Relaxed structures: P63/mmc Ti(10-11) on I-42d MgGeAs2(110)

3 cells of Ti(10-11) on 1 of MgGeAs2(110), with [1-10-1] along [1-11]; the film is strained by +4.7% and −4.4% in the plane and +0.0% along its normal. The learned potential PET-MAD placed the film on the substrate, for up to three pairs of terminations. DFT then relaxed up to 6 Å on each side of the interface, with the rest of the substrate held and the rest of the film rigid, and the same atoms of each slab alone.

The interface (As22Ge11Mg11Ti36), relaxed in r2SCAN+rVV10:
80
Lattice="6.9503 0 0 -1.8666 6.695 0 0 0 48" pbc="T T F"
As 2.468 0.635 6.826
As 5.219 4.189 7.197
Mg 2.816 3.087 7.601
Ge -1.378 6.536 7.692
Mg 3.424 0.009 9.223
As 5.889 0.876 9.203
Ge -0.911 3.312 9.318
As 1.388 4.115 9.486
As 4.881 4.086 11.338
As 2.451 0.913 11.522
Ge 2.564 3.351 11.465
Mg 5.074 6.686 11.455
As 1.503 4.267 13.449
Ge 3.475 0 13.553
Mg -0.933 3.348 13.553
As 5.785 0.754 13.656
As 2.31 0.754 15.55
Ge 0 0 15.654
Mg 2.542 3.348 15.654
As 4.978 4.267 15.758
As 5.911 0.92 17.652
Mg 3.475 0 17.756
Ge -0.933 3.348 17.756
As 1.377 4.102 17.86
As 4.852 4.102 19.753
Mg 0 0 19.857
Ge 2.542 3.348 19.857
As 2.436 0.92 19.961
As 1.503 4.267 21.855
Ge 3.475 0 21.959
Mg -0.933 3.348 21.959
As 5.785 0.754 22.063
As 2.324 0.718 23.963
Ge 5.095 6.635 24.043
Mg 2.409 3.33 24.109
As 4.851 4.218 24.123
Mg 3.683 0.007 26.08
Ge 5.942 3.297 26.101
As 6.128 0.819 26.17
As 1.236 4.15 26.316
Mg -0.902 6.167 27.811
As 3.12 0.958 28.427
As 5.025 3.711 28.429
Ge 1.475 3.325 28.572
Ti 5.597 1.258 29.258
Ti 1.704 5.817 30.191
Ti 1.239 1.005 30.285
Ti 3.34 2.938 30.324
Ti 4.575 5.5 30.263
Ti -0.189 3.594 30.355
Ti 6.173 0.787 32.124
Ti -0.271 5.659 32.283
Ti 3.347 1.062 32.367
Ti 5.056 3.433 32.428
Ti 1.123 2.848 32.565
Ti 2.74 5.104 32.557
Ti 1.451 0.789 34.509
Ti 3.161 3.046 34.515
Ti 4.864 5.305 34.518
Ti 4.387 0.357 34.781
Ti 6.082 2.589 34.781
Ti 0.826 4.82 34.781
Ti 6.562 0.467 36.72
Ti 1.306 2.699 36.72
Ti 3.001 4.93 36.72
Ti 2.512 0.026 36.979
Ti 4.206 2.258 36.979
Ti -1.049 4.489 36.979
Ti 4.628 0.176 38.955
Ti -0.628 2.407 38.955
Ti 1.067 4.639 38.955
Ti 2.28 1.952 39.258
Ti 3.974 4.184 39.258
Ti -1.282 6.416 39.258
Ti 4.43 2.078 41.014
Ti -0.825 4.31 41.014
Ti 0.869 6.542 41.014
Ti 0.431 1.595 41.283
Ti 2.126 3.827 41.283
Ti 3.82 6.058 41.283

The strained slab of P63/mmc Ti(10-11) alone (Ti36), relaxed in r2SCAN+rVV10:
36
Lattice="6.9503 0 0 -1.8666 6.695 0 0 0 25.6" pbc="T T F"
Ti 5.135 1.501 7.252
Ti -0.121 3.731 7.252
Ti 1.574 5.963 7.251
Ti 1.124 1.03 7.463
Ti 2.818 3.262 7.466
Ti 4.512 5.493 7.465
Ti 3.279 1.152 9.312
Ti 4.973 3.383 9.314
Ti -0.282 5.615 9.312
Ti 6.25 0.656 9.521
Ti 0.994 2.887 9.522
Ti 2.688 5.12 9.522
Ti 1.367 0.845 11.559
Ti 3.061 3.077 11.558
Ti 4.756 5.309 11.557
Ti 4.289 0.387 11.829
Ti 5.983 2.619 11.829
Ti 0.728 4.851 11.829
Ti 6.463 0.497 13.768
Ti 1.208 2.729 13.768
Ti 2.902 4.96 13.768
Ti 2.413 0.056 14.027
Ti 4.108 2.288 14.027
Ti -1.148 4.519 14.027
Ti 4.529 0.206 16.004
Ti 6.224 2.437 16.004
Ti 0.968 4.669 16.004
Ti 2.181 1.982 16.306
Ti 3.876 4.214 16.306
Ti -1.38 6.446 16.306
Ti 4.332 2.108 18.062
Ti -0.924 4.34 18.062
Ti 0.77 6.572 18.062
Ti 0.332 1.625 18.331
Ti 2.027 3.857 18.331
Ti 3.721 6.088 18.331
